Relaxed crystal structures

ScNi4Hg (F-43m), relaxed in r2SCAN:
{"group": "F-43m", "cell": {"a": 6.821}, "sites": [["Sc", "4a", 0, 0, 0], ["Ni", "16e", 0.6246, 0.6246, 0.6246], ["Hg", "4c", 0.25, 0.25, 0.25]]}

Ni4BeSi (P4/mmm), relaxed in r2SCAN:
{"group": "P4/mmm", "cell": {"a": 3.499, "c": 9.636}, "sites": [["Be", "1a", 0, 0, 0], ["Be", "1c", 0.5, 0.5, 0], ["Ni", "4i", 0, 0.5, 0.1437], ["Si", "2g", 0, 0, 0.3196], ["Ni", "2h", 0.5, 0.5, 0.3233], ["Ni", "2e", 0, 0.5, 0.5]]}

VNi4Be (P4/nmm), relaxed in r2SCAN:
{"group": "P4/nmm", "origin": 1, "cell": {"a": 3.512, "c": 9.873}, "sites": [["Be", "2c", 0, 0.5, -0.0036], ["Ni", "4f", 0, 0, 0.1417], ["V", "2c", 0, 0.5, 0.3225], ["Ni", "2c", 0, 0.5, 0.6823], ["Ni", "2b", 0, 0, 0.5]]}

Ni4BeAl (P4/mmm), relaxed in r2SCAN:
{"group": "P4/mmm", "cell": {"a": 3.553, "c": 9.697}, "sites": [["Be", "1a", 0, 0, 0], ["Be", "1c", 0.5, 0.5, 0], ["Ni", "4i", 0, 0.5, 0.1385], ["Al", "2g", 0, 0, 0.3185], ["Ni", "2h", 0.5, 0.5, 0.322], ["Ni", "2e", 0, 0.5, 0.5]]}

Ni4BeGe (P4/mmm), relaxed in r2SCAN:
{"group": "P4/mmm", "cell": {"a": 3.543, "c": 9.797}, "sites": [["Be", "1a", 0, 0, 0], ["Be", "1c", 0.5, 0.5, 0], ["Ni", "4i", 0, 0.5, 0.1387], ["Ge", "2g", 0, 0, 0.3182], ["Ni", "2h", 0.5, 0.5, 0.3216], ["Ni", "2e", 0, 0.5, 0.5]]}

CeNi4B (P6/mmm), no spin, relaxed in r2SCAN:
{"group": "P6/mmm", "cell": {"a": 4.957, "c": 6.964}, "sites": [["Ce", "1a", 0, 0, 0], ["Ce", "1b", 0, 0, 0.5], ["Ni", "2c", "1/3", "2/3", 0], ["Ni", "6i", 0.5, 0, 0.2914], ["B", "2d", "1/3", "2/3", 0.5]]}

Ni4BeB (P4/mcc), relaxed in r2SCAN:
{"group": "P4/mcc", "cell": {"a": 5.026, "c": 4.233}, "sites": [["B", "2a", 0, 0, 0.25], ["Be", "2c", 0.5, 0.5, 0.25], ["Ni", "8m", 0.1531, 0.3252, 0]]}
